Relaxed point defects in MgSnN2 (Pna21)

Each is one defect in a periodic cell, named by the atoms that it adds and removes. Nearby atoms may have rearranged, and its site needn't be the most stable one. Unless it was free, the lattice is the bulk crystal's, which may come from another functional.

Co in place of one Mg atom (CoMg15N32Sn16, charge +1, atomic moments summing to 3.6 μB), loosely relaxed in r2SCAN:
64
Lattice="-5.913 -6.8781 5.4774 5.913 -6.8781 5.4774 -5.913 6.8781 5.4774" pbc="T T T"
N 0.471 -2.6 2.096
Mg -0.497 -0.869 2.722
N 2.486 -6.025 4.824
N -0.482 -4.282 4.833
N -3.448 -2.552 4.838
N -0.488 -0.871 4.818
N -3.419 0.845 4.84
N -3.538 -6.037 4.852
Co -5.421 -6.028 5.49
Mg 0.488 -6.013 5.483
Mg -2.482 -4.282 5.48
Mg 3.454 -4.312 5.478
Sn -5.394 -2.571 5.503
Sn 0.493 -2.577 5.489
Sn -2.444 -0.857 5.495
Mg -5.425 0.859 5.471
Mg -2.454 2.581 5.479
Sn -5.397 4.299 5.504
N -5.41 -5.992 7.465
N 0.466 -9.485 7.57
N -2.492 -7.723 7.566
N 3.424 -7.711 7.572
N 0.498 -6.001 7.588
N -2.462 -4.313 7.573
N 3.454 -4.314 7.57
N -5.44 -2.596 7.575
N 0.46 -2.585 7.574
N -2.473 -0.837 7.58
N -5.414 0.877 7.57
N -2.446 2.566 7.592
Mg -3.444 -9.463 8.227
Mg 2.467 -9.456 8.215
Mg -0.49 -7.74 8.214
Sn -3.441 -6.016 8.212
Sn 2.457 -6.009 8.24
Sn -6.419 -4.291 8.213
Sn -0.497 -4.296 8.223
Mg -3.439 -2.577 8.22
Mg -6.406 -0.85 8.213
Mg -0.479 -0.839 8.218
Sn -3.456 0.863 8.223
Sn -6.41 2.571 8.231
N -0.37 -11.249 10.332
N -3.447 -9.452 10.326
N -0.505 -7.776 10.315
N -3.428 -6.037 10.287
N -6.364 -4.283 10.287
N -0.475 -4.255 10.305
N -9.363 -2.563 10.31
N -3.443 -2.545 10.322
N -6.429 -0.861 10.318
N -0.444 -0.784 10.388
Mg -5.418 -6.023 10.945
Sn -2.467 -7.743 10.969
Mg -2.472 -4.291 10.956
Sn -5.417 -2.566 10.962
Sn -8.387 -0.87 10.975
Sn -2.472 -0.836 10.981
N -5.413 -6.008 13.03
N -2.494 -7.713 13.052
N -2.462 -4.319 13.066
Mg -3.45 -9.459 13.684
Sn -3.467 -6.013 13.693
Sn -6.396 -4.321 13.69

Co in place of one Mg atom (CoMg15N32Sn16, charge +3), relaxed in r2SCAN:
64
Lattice="-5.913 -6.8781 5.4774 5.913 -6.8781 5.4774 -5.913 6.8781 5.4774" pbc="T T T"
N 0.473 -2.602 2.096
Mg -0.509 -0.89 2.712
N 2.468 -6.019 4.815
N -0.5 -4.285 4.838
N -3.445 -2.544 4.832
N -0.484 -0.868 4.798
N -3.685 -6.051 4.907
N -3.422 0.848 4.85
Co -5.409 -6.038 5.505
Mg 0.475 -6.009 5.496
Mg -2.487 -4.251 5.488
Mg 3.418 -4.328 5.492
Sn -5.362 -2.568 5.523
Sn 0.486 -2.578 5.483
Sn -2.436 -0.847 5.494
Mg -5.428 0.857 5.471
Mg -2.441 2.568 5.479
Sn -5.364 4.286 5.523
N -5.388 -5.981 7.329
N 0.466 -9.501 7.573
N -2.49 -7.736 7.575
N 3.426 -7.702 7.573
N 0.494 -6.005 7.604
N -2.459 -4.304 7.567
N 3.446 -4.317 7.567
N -5.432 -2.592 7.58
N 0.453 -2.579 7.571
N -2.466 -0.834 7.582
N -5.418 0.879 7.563
N -2.435 2.566 7.607
Mg -3.442 -9.472 8.246
Mg 2.469 -9.451 8.216
Mg -0.482 -7.753 8.22
Sn -3.392 -6.012 8.204
Sn -6.443 -4.257 8.2
Sn -0.492 -4.291 8.217
Mg -3.425 -2.567 8.227
Mg -6.413 -0.836 8.215
Mg -0.473 -0.829 8.173
Sn -3.463 0.86 8.216
Sn -6.409 2.564 8.24
Sn 2.452 -6.007 8.256
N -3.447 -9.46 10.338
N -0.516 -7.816 10.321
N -3.427 -6.034 10.27
N -6.344 -4.286 10.263
N -0.484 -4.222 10.304
N -9.357 -2.572 10.302
N -3.423 -2.525 10.331
N -6.445 -0.857 10.321
N -0.306 -11.385 10.381
N -0.363 -0.648 10.411
Mg -5.415 -6.03 10.919
Sn -2.48 -7.752 10.972
Mg -2.476 -4.281 10.965
Sn -5.407 -2.562 10.96
Sn -8.387 -0.91 11
Sn -2.493 -0.798 10.998
N -5.415 -6.014 12.995
N -2.504 -7.703 13.066
N -2.47 -4.327 13.091
Mg -3.461 -9.458 13.674
Sn -3.494 -6.011 13.665
Sn -6.386 -4.346 13.662

Co in place of one Mg atom (CoMg15N32Sn16, charge -1, atomic moments summing to 2.2 μB), loosely relaxed in r2SCAN:
64
Lattice="-5.913 -6.8781 5.4774 5.913 -6.8781 5.4774 -5.913 6.8781 5.4774" pbc="T T T"
N 0.474 -2.595 2.097
Mg -0.489 -0.854 2.721
N 2.48 -6.028 4.832
N -0.481 -4.284 4.833
N -3.451 -2.559 4.834
N -0.495 -0.869 4.824
N -3.426 0.848 4.838
N -3.487 -6.034 4.851
Co -5.416 -6.039 5.493
Mg 0.488 -6.018 5.479
Mg -2.482 -4.292 5.478
Mg 3.457 -4.307 5.481
Sn -5.412 -2.586 5.49
Sn 0.494 -2.575 5.487
Sn -2.456 -0.86 5.492
Mg -5.423 0.858 5.473
Mg -2.458 2.584 5.477
Sn -5.414 4.315 5.492
N -5.412 -6.005 7.53
N 0.47 -9.478 7.573
N -2.485 -7.721 7.571
N 3.427 -7.716 7.57
N 0.499 -6.003 7.581
N -2.456 -4.309 7.573
N 3.455 -4.306 7.576
N -5.439 -2.592 7.57
N 0.47 -2.587 7.572
N -2.476 -0.84 7.577
N -5.413 0.874 7.572
N -2.449 2.567 7.58
Mg -3.441 -9.46 8.217
Mg 2.467 -9.455 8.212
Mg -0.49 -7.738 8.214
Sn -3.451 -6.012 8.219
Sn 2.463 -6.009 8.234
Sn -6.404 -4.303 8.217
Sn -0.493 -4.296 8.227
Mg -3.444 -2.579 8.217
Mg -6.404 -0.855 8.212
Mg -0.477 -0.839 8.22
Sn -3.451 0.866 8.228
Sn -6.409 2.575 8.227
N -0.438 -11.21 10.33
N -3.45 -9.45 10.317
N -0.499 -7.759 10.313
N -3.425 -6.033 10.302
N -6.379 -4.285 10.301
N -0.472 -4.27 10.309
N -9.366 -2.566 10.317
N -3.45 -2.558 10.315
N -6.416 -0.865 10.312
N -0.467 -0.819 10.332
Mg -5.419 -6.018 10.947
Sn -2.462 -7.741 10.968
Mg -2.468 -4.292 10.953
Sn -5.419 -2.572 10.965
Sn -8.381 -0.859 10.967
Sn -2.454 -0.85 10.966
N -5.409 -6.003 13.03
N -2.488 -7.716 13.053
N -2.46 -4.311 13.054
Mg -3.446 -9.457 13.693
Sn -3.461 -6.011 13.712
Sn -6.399 -4.315 13.716

Co in place of one Mg atom (CoMg15N32Sn16, atomic moments summing to 2.8 μB), loosely relaxed in r2SCAN:
64
Lattice="-5.913 -6.8781 5.4774 5.913 -6.8781 5.4774 -5.913 6.8781 5.4774" pbc="T T T"
N 0.47 -2.599 2.094
Mg -0.49 -0.856 2.722
N -3.483 -6.038 4.848
N 2.483 -6.032 4.828
N -0.477 -4.28 4.831
N -3.449 -2.555 4.837
N -0.495 -0.874 4.826
N -3.42 0.845 4.834
Co -5.418 -6.035 5.493
Mg 0.488 -6.018 5.481
Mg -2.482 -4.292 5.479
Mg 3.457 -4.309 5.479
Sn -5.408 -2.587 5.492
Sn 0.496 -2.575 5.488
Sn -2.454 -0.859 5.493
Mg -5.422 0.859 5.475
Mg -2.457 2.584 5.477
Sn -5.411 4.318 5.492
N -5.411 -6 7.535
N 0.467 -9.48 7.57
N -2.487 -7.72 7.567
N 3.423 -7.715 7.569
N 0.501 -6 7.586
N -2.455 -4.311 7.576
N 3.454 -4.31 7.577
N -5.442 -2.594 7.57
N 0.465 -2.59 7.57
N -2.479 -0.837 7.574
N -5.412 0.877 7.576
N -2.448 2.566 7.582
Mg -3.443 -9.46 8.217
Mg 2.467 -9.458 8.213
Mg -0.491 -7.739 8.215
Sn -3.451 -6.013 8.214
Sn 2.464 -6.009 8.233
Sn -6.406 -4.302 8.214
Sn -0.495 -4.296 8.228
Mg -3.444 -2.578 8.217
Mg -6.406 -0.854 8.214
Mg -0.478 -0.839 8.219
Sn -3.45 0.868 8.227
Sn -6.409 2.575 8.228
N -0.431 -11.207 10.325
N -3.45 -9.447 10.32
N -0.499 -7.765 10.318
N -3.422 -6.035 10.296
N -6.372 -4.28 10.295
N -0.468 -4.265 10.308
N -9.365 -2.565 10.316
N -3.452 -2.551 10.32
N -6.418 -0.869 10.317
N -0.47 -0.822 10.334
Mg -5.418 -6.02 10.945
Sn -2.462 -7.74 10.967
Mg -2.469 -4.291 10.954
Sn -5.42 -2.571 10.966
Sn -8.385 -0.861 10.968
Sn -2.453 -0.846 10.968
N -2.492 -7.713 13.048
N -5.411 -6.001 13.03
N -2.459 -4.318 13.059
Mg -3.447 -9.456 13.691
Sn -3.466 -6.013 13.713
Sn -6.399 -4.316 13.714

Co in place of one Mg atom (CoMg15N32Sn16, charge +2, atomic moments summing to 2.8 μB), loosely relaxed in r2SCAN:
64
Lattice="-5.913 -6.8781 5.4774 5.913 -6.8781 5.4774 -5.913 6.8781 5.4774" pbc="T T T"
N 0.471 -2.596 2.087
Mg -0.505 -0.88 2.709
N 2.477 -6.024 4.817
N -0.485 -4.28 4.829
N -3.451 -2.554 4.835
N -0.487 -0.866 4.805
N -3.421 0.843 4.84
N -3.58 -6.06 4.891
Co -5.424 -6.029 5.5
Mg 0.484 -6.012 5.485
Mg -2.48 -4.275 5.483
Mg 3.434 -4.316 5.483
Sn -5.387 -2.567 5.516
Sn 0.491 -2.576 5.484
Sn -2.446 -0.856 5.491
Mg -5.426 0.857 5.469
Mg -2.45 2.572 5.477
Sn -5.384 4.294 5.498
N -5.379 -5.935 7.391
N 0.46 -9.5 7.582
N -2.49 -7.728 7.572
N 3.428 -7.707 7.564
N 0.498 -6.004 7.591
N -2.452 -4.301 7.569
N 3.449 -4.314 7.569
N -5.435 -2.581 7.582
N 0.459 -2.582 7.569
N -2.471 -0.835 7.577
N -5.417 0.882 7.564
N -2.441 2.564 7.597
Mg -3.441 -9.465 8.231
Mg 2.467 -9.46 8.214
Mg -0.485 -7.746 8.22
Sn -3.404 -6.005 8.205
Sn 2.456 -6.01 8.243
Sn -6.434 -4.256 8.213
Sn -0.49 -4.294 8.22
Mg -3.433 -2.572 8.225
Mg -6.408 -0.838 8.216
Mg -0.483 -0.845 8.2
Sn -3.463 0.861 8.217
Sn -6.41 2.57 8.229
N -3.448 -9.454 10.328
N -0.511 -7.789 10.319
N -3.432 -6.036 10.277
N -6.356 -4.288 10.281
N -0.478 -4.245 10.303
N -9.355 -2.569 10.306
N -3.438 -2.544 10.331
N -6.428 -0.866 10.323
N -0.364 -11.289 10.374
N -0.42 -0.742 10.396
Mg -5.417 -6.026 10.944
Sn -2.472 -7.746 10.968
Mg -2.472 -4.291 10.96
Sn -5.412 -2.57 10.967
Sn -8.379 -0.889 10.985
Sn -2.48 -0.824 10.975
N -5.416 -6.016 13.029
N -2.497 -7.712 13.055
N -2.472 -4.334 13.084
Mg -3.454 -9.458 13.679
Sn -3.479 -6.027 13.701
Sn -6.398 -4.339 13.692

Co in place of one Mg atom (CoMg15N32Sn16, charge +3), relaxed in HSE06:
64
Lattice="-5.913 -6.8781 5.4774 5.913 -6.8781 5.4774 -5.913 6.8781 5.4774" pbc="T T T"
N 0.465 -2.612 2.092
Mg -0.515 -0.898 2.713
N 2.473 -6.026 4.811
N -0.494 -4.276 4.83
N -3.45 -2.537 4.841
N -0.491 -0.877 4.805
N -3.419 0.839 4.845
N -3.693 -6.069 4.902
Co -5.404 -6.037 5.502
Mg 0.471 -6.007 5.497
Mg 3.406 -4.328 5.497
Mg -2.481 -4.242 5.491
Sn -5.359 -2.568 5.527
Sn 0.484 -2.577 5.483
Sn -2.438 -0.846 5.494
Mg -5.429 0.858 5.472
Mg -2.441 2.565 5.478
Sn -5.364 4.285 5.53
N -5.377 -5.968 7.314
N -2.496 -7.729 7.567
N 3.418 -7.692 7.571
N 0.499 -5.993 7.614
N -2.449 -4.312 7.574
N 3.452 -4.326 7.576
N -5.436 -2.599 7.571
N 0.448 -2.585 7.562
N -2.472 -0.824 7.573
N -5.41 0.889 7.572
N -2.428 2.556 7.618
Mg -3.443 -9.473 8.25
Mg 2.468 -9.453 8.217
Mg -0.48 -7.754 8.217
Sn -3.383 -6.011 8.199
Sn -6.443 -4.251 8.196
Sn -0.487 -4.285 8.22
Mg -3.422 -2.567 8.228
Mg -6.413 -0.833 8.214
Mg -0.474 -0.829 8.159
Sn -3.461 0.859 8.219
Sn -6.409 2.562 8.242
Sn 2.451 -6.006 8.261
N -6.335 -4.278 10.25
N -3.454 -9.453 10.347
N -0.521 -7.832 10.326
N -3.42 -6.047 10.256
N -0.48 -4.206 10.297
N -9.366 -2.565 10.311
N -3.427 -2.51 10.339
N -6.455 -0.866 10.329
N -0.287 -11.391 10.375
N -0.365 -0.642 10.433
Mg -5.414 -6.031 10.913
Sn -2.481 -7.754 10.973
Mg -2.476 -4.279 10.962
Sn -5.407 -2.562 10.959
Sn -8.389 -0.919 11.004
Sn -2.499 -0.792 11.007
N -5.409 -6.007 12.998
N -5.454 -2.636 13.043
N -2.51 -7.693 13.059
N -2.466 -4.337 13.099
Mg -3.463 -9.456 13.674
Sn -3.494 -6.01 13.659
Sn -6.384 -4.351 13.656

Co in place of one Mg atom (CoMg15N32Sn16, charge +2, atomic moments summing to 4.5 μB), loosely relaxed in HSE06:
64
Lattice="-5.913 -6.8781 5.4774 5.913 -6.8781 5.4774 -5.913 6.8781 5.4774" pbc="T T T"
N 0.464 -2.606 2.086
Mg -0.506 -0.881 2.721
N 2.488 -6.034 4.809
N -0.479 -4.276 4.826
N -3.457 -2.545 4.842
N -0.496 -0.879 4.818
N -3.417 0.834 4.833
N -3.579 -6.072 4.865
Co -5.399 -6.013 5.501
Mg 0.486 -6.013 5.486
Mg -2.474 -4.264 5.482
Mg 3.428 -4.316 5.481
Sn -5.38 -2.558 5.516
Sn 0.486 -2.577 5.488
Sn -2.447 -0.854 5.494
Mg -5.428 0.86 5.467
Mg -2.451 2.571 5.476
Sn -5.383 4.293 5.512
N -5.383 -5.967 7.423
N 0.46 -9.499 7.568
N -2.5 -7.72 7.564
N 3.421 -7.697 7.564
N 0.502 -5.993 7.6
N -2.452 -4.318 7.575
N 3.462 -4.329 7.574
N -5.444 -2.603 7.568
N 0.451 -2.592 7.565
N -2.479 -0.827 7.57
N -5.409 0.89 7.572
N -2.437 2.556 7.604
Mg -3.447 -9.469 8.233
Mg 2.47 -9.452 8.215
Mg -0.486 -7.743 8.216
Sn -3.398 -6.012 8.221
Sn 2.454 -6.01 8.245
Sn -6.434 -4.261 8.218
Sn -0.491 -4.294 8.22
Mg -3.432 -2.573 8.22
Mg -6.407 -0.84 8.213
Mg -0.482 -0.839 8.196
Sn -3.459 0.862 8.218
Sn -6.404 2.569 8.235
N -0.35 -11.282 10.337
N -3.457 -9.444 10.338
N -0.521 -7.803 10.326
N -3.425 -6.045 10.278
N -6.348 -4.275 10.273
N -0.474 -4.23 10.296
N -9.37 -2.562 10.31
N -3.441 -2.529 10.332
N -6.442 -0.872 10.327
N -0.429 -0.75 10.4
Mg -5.421 -6.029 10.943
Sn -2.477 -7.749 10.975
Mg -2.472 -4.286 10.961
Sn -5.411 -2.564 10.966
Sn -8.381 -0.909 10.992
Sn -2.489 -0.821 10.99
N -5.407 -6.002 13.037
N -2.504 -7.701 13.055
N -2.457 -4.33 13.088
Mg -3.456 -9.463 13.676
Sn -3.471 -6.011 13.668
Sn -6.396 -4.328 13.664

Co in place of one Mg atom (CoMg15N32Sn16, charge +1, atomic moments summing to 3.7 μB), relaxed in HSE06:
64
Lattice="-5.913 -6.8781 5.4774 5.913 -6.8781 5.4774 -5.913 6.8781 5.4774" pbc="T T T"
N 0.463 -2.61 2.091
Mg -0.498 -0.867 2.721
N -3.528 -6.051 4.844
N 2.494 -6.039 4.819
N -0.473 -4.269 4.829
N -3.453 -2.544 4.844
N -0.499 -0.882 4.825
N -3.414 0.837 4.835
Co -5.422 -6.028 5.484
Mg 0.488 -6.014 5.482
Mg -2.479 -4.282 5.478
Mg 3.451 -4.312 5.477
Sn -5.391 -2.568 5.507
Sn 0.496 -2.572 5.491
Sn -2.45 -0.856 5.495
Mg -5.427 0.857 5.469
Mg -2.454 2.582 5.476
Sn -5.397 4.303 5.509
N -5.402 -5.981 7.472
N 0.459 -9.496 7.565
N -2.499 -7.712 7.56
N 3.416 -7.7 7.567
N 0.505 -5.99 7.594
N -2.454 -4.322 7.579
N 3.461 -4.326 7.576
N -5.449 -2.608 7.569
N 0.452 -2.599 7.567
N -2.481 -0.826 7.572
N -5.406 0.887 7.578
N -2.436 2.556 7.598
Mg -3.444 -9.465 8.223
Mg 2.468 -9.457 8.213
Mg -0.49 -7.739 8.211
Sn -3.437 -6.014 8.214
Sn 2.458 -6.008 8.245
Sn -6.42 -4.293 8.217
Sn -0.497 -4.299 8.228
Mg -3.439 -2.576 8.217
Mg -6.407 -0.849 8.211
Mg -0.48 -0.841 8.211
Sn -3.453 0.866 8.225
Sn -6.407 2.57 8.235
N -0.363 -11.236 10.328
N -3.452 -9.444 10.33
N -0.513 -7.79 10.322
N -3.422 -6.046 10.28
N -6.355 -4.272 10.281
N -0.468 -4.241 10.302
N -9.371 -2.554 10.315
N -3.45 -2.533 10.328
N -6.437 -0.872 10.323
N -0.449 -0.793 10.392
Mg -5.42 -6.026 10.943
Sn -2.471 -7.745 10.969
Mg -2.472 -4.289 10.954
Sn -5.418 -2.564 10.965
Sn -8.388 -0.874 10.977
Sn -2.47 -0.838 10.985
N -2.501 -7.7 13.045
N -5.407 -5.999 13.038
N -2.454 -4.33 13.073
Mg -3.451 -9.46 13.681
Sn -3.468 -6.011 13.693
Sn -6.393 -4.324 13.693

Co in place of one Mg atom (CoMg15N32Sn16, atomic moments summing to 2.8 μB), loosely relaxed in HSE06:
64
Lattice="-5.913 -6.8781 5.4774 5.913 -6.8781 5.4774 -5.913 6.8781 5.4774" pbc="T T T"
N 0.463 -2.607 2.087
Mg -0.489 -0.854 2.725
N -3.451 -6.051 4.833
N 2.493 -6.043 4.823
N -0.464 -4.269 4.824
N -3.461 -2.549 4.843
N -0.503 -0.882 4.837
N -3.414 0.833 4.829
Co -5.418 -6.033 5.49
Mg 0.489 -6.021 5.475
Mg -2.476 -4.292 5.474
Mg 3.455 -4.303 5.477
Sn -5.414 -2.579 5.493
Sn 0.494 -2.571 5.49
Sn -2.457 -0.864 5.491
Mg -5.423 0.859 5.471
Mg -2.46 2.585 5.475
Sn -5.414 4.316 5.496
N 0.461 -9.489 7.564
N -2.496 -7.707 7.563
N 3.417 -7.702 7.563
N -5.402 -5.988 7.562
N 0.507 -5.989 7.587
N -2.448 -4.321 7.581
N 3.465 -4.324 7.584
N -5.45 -2.606 7.561
N 0.46 -2.603 7.563
N -2.491 -0.825 7.564
N -5.407 0.888 7.58
N -2.443 2.554 7.589
Mg -3.443 -9.461 8.215
Mg 2.467 -9.456 8.21
Mg -0.49 -7.736 8.212
Sn -3.45 -6.01 8.223
Sn 2.462 -6.009 8.236
Sn -6.403 -4.303 8.223
Sn -0.494 -4.299 8.23
Mg -3.444 -2.579 8.214
Mg -6.404 -0.855 8.21
Mg -0.483 -0.843 8.214
Sn -3.454 0.868 8.231
Sn -6.408 2.575 8.23
N -0.435 -11.177 10.31
N -3.46 -9.435 10.325
N -0.508 -7.771 10.321
N -3.413 -6.047 10.295
N -6.367 -4.266 10.294
N -0.461 -4.255 10.301
N -9.374 -2.554 10.322
N -3.457 -2.545 10.323
N -6.425 -0.882 10.321
N -0.49 -0.853 10.335
Mg -5.418 -6.019 10.945
Sn -2.463 -7.743 10.972
Mg -2.467 -4.292 10.952
Sn -5.415 -2.569 10.969
Sn -8.381 -0.864 10.971
Sn -2.458 -0.854 10.972
N -2.499 -7.704 13.044
N -5.404 -5.991 13.042
N -2.451 -4.325 13.065
Mg -3.445 -9.461 13.688
Sn -3.459 -6.01 13.712
Sn -6.399 -4.312 13.712

Co in place of one Mg atom (CoMg15N32Sn16, charge -1, atomic moments summing to 2.2 μB), loosely relaxed in HSE06:
64
Lattice="-5.913 -6.8781 5.4774 5.913 -6.8781 5.4774 -5.913 6.8781 5.4774" pbc="T T T"
N 0.467 -2.607 2.089
Mg -0.488 -0.856 2.724
N -3.451 -6.04 4.83
N 2.487 -6.042 4.826
N -0.469 -4.274 4.83
N -3.463 -2.551 4.845
N -0.502 -0.879 4.835
N -3.42 0.838 4.829
Co -5.419 -6.033 5.488
Mg 0.488 -6.021 5.479
Mg -2.476 -4.291 5.476
Mg 3.452 -4.305 5.478
Sn -5.42 -2.584 5.491
Sn 0.494 -2.573 5.486
Sn -2.457 -0.861 5.489
Mg -5.421 0.86 5.476
Mg -2.461 2.584 5.476
Sn -5.416 4.316 5.495
N 0.465 -9.482 7.565
N -2.491 -7.713 7.564
N 3.421 -7.709 7.564
N -5.405 -5.995 7.564
N 0.508 -5.993 7.589
N -2.449 -4.316 7.582
N 3.465 -4.317 7.583
N -5.447 -2.599 7.564
N 0.465 -2.599 7.563
N -2.487 -0.832 7.565
N -5.406 0.884 7.583
N -2.443 2.558 7.587
Mg -3.443 -9.461 8.216
Mg 2.467 -9.457 8.214
Mg -0.491 -7.736 8.215
Sn -3.45 -6.011 8.219
Sn 2.468 -6.011 8.233
Sn -6.4 -4.304 8.22
Sn -0.493 -4.297 8.229
Mg -3.446 -2.578 8.216
Mg -6.405 -0.853 8.216
Mg -0.482 -0.843 8.212
Sn -3.448 0.867 8.23
Sn -6.408 2.576 8.233
N -0.449 -11.176 10.309
N -3.458 -9.44 10.324
N -0.504 -7.763 10.323
N -3.415 -6.041 10.294
N -6.375 -4.272 10.295
N -0.463 -4.262 10.304
N -9.374 -2.557 10.321
N -3.457 -2.549 10.324
N -6.425 -0.879 10.325
N -0.491 -0.856 10.326
Mg -5.417 -6.018 10.943
Sn -2.464 -7.743 10.967
Mg -2.465 -4.291 10.953
Sn -5.417 -2.574 10.967
Sn -8.387 -0.857 10.967
Sn -2.454 -0.855 10.969
N -2.492 -7.71 13.042
N -5.402 -5.994 13.04
N -2.452 -4.32 13.062
Mg -3.445 -9.458 13.69
Sn -3.454 -6.012 13.709
Sn -6.397 -4.31 13.711
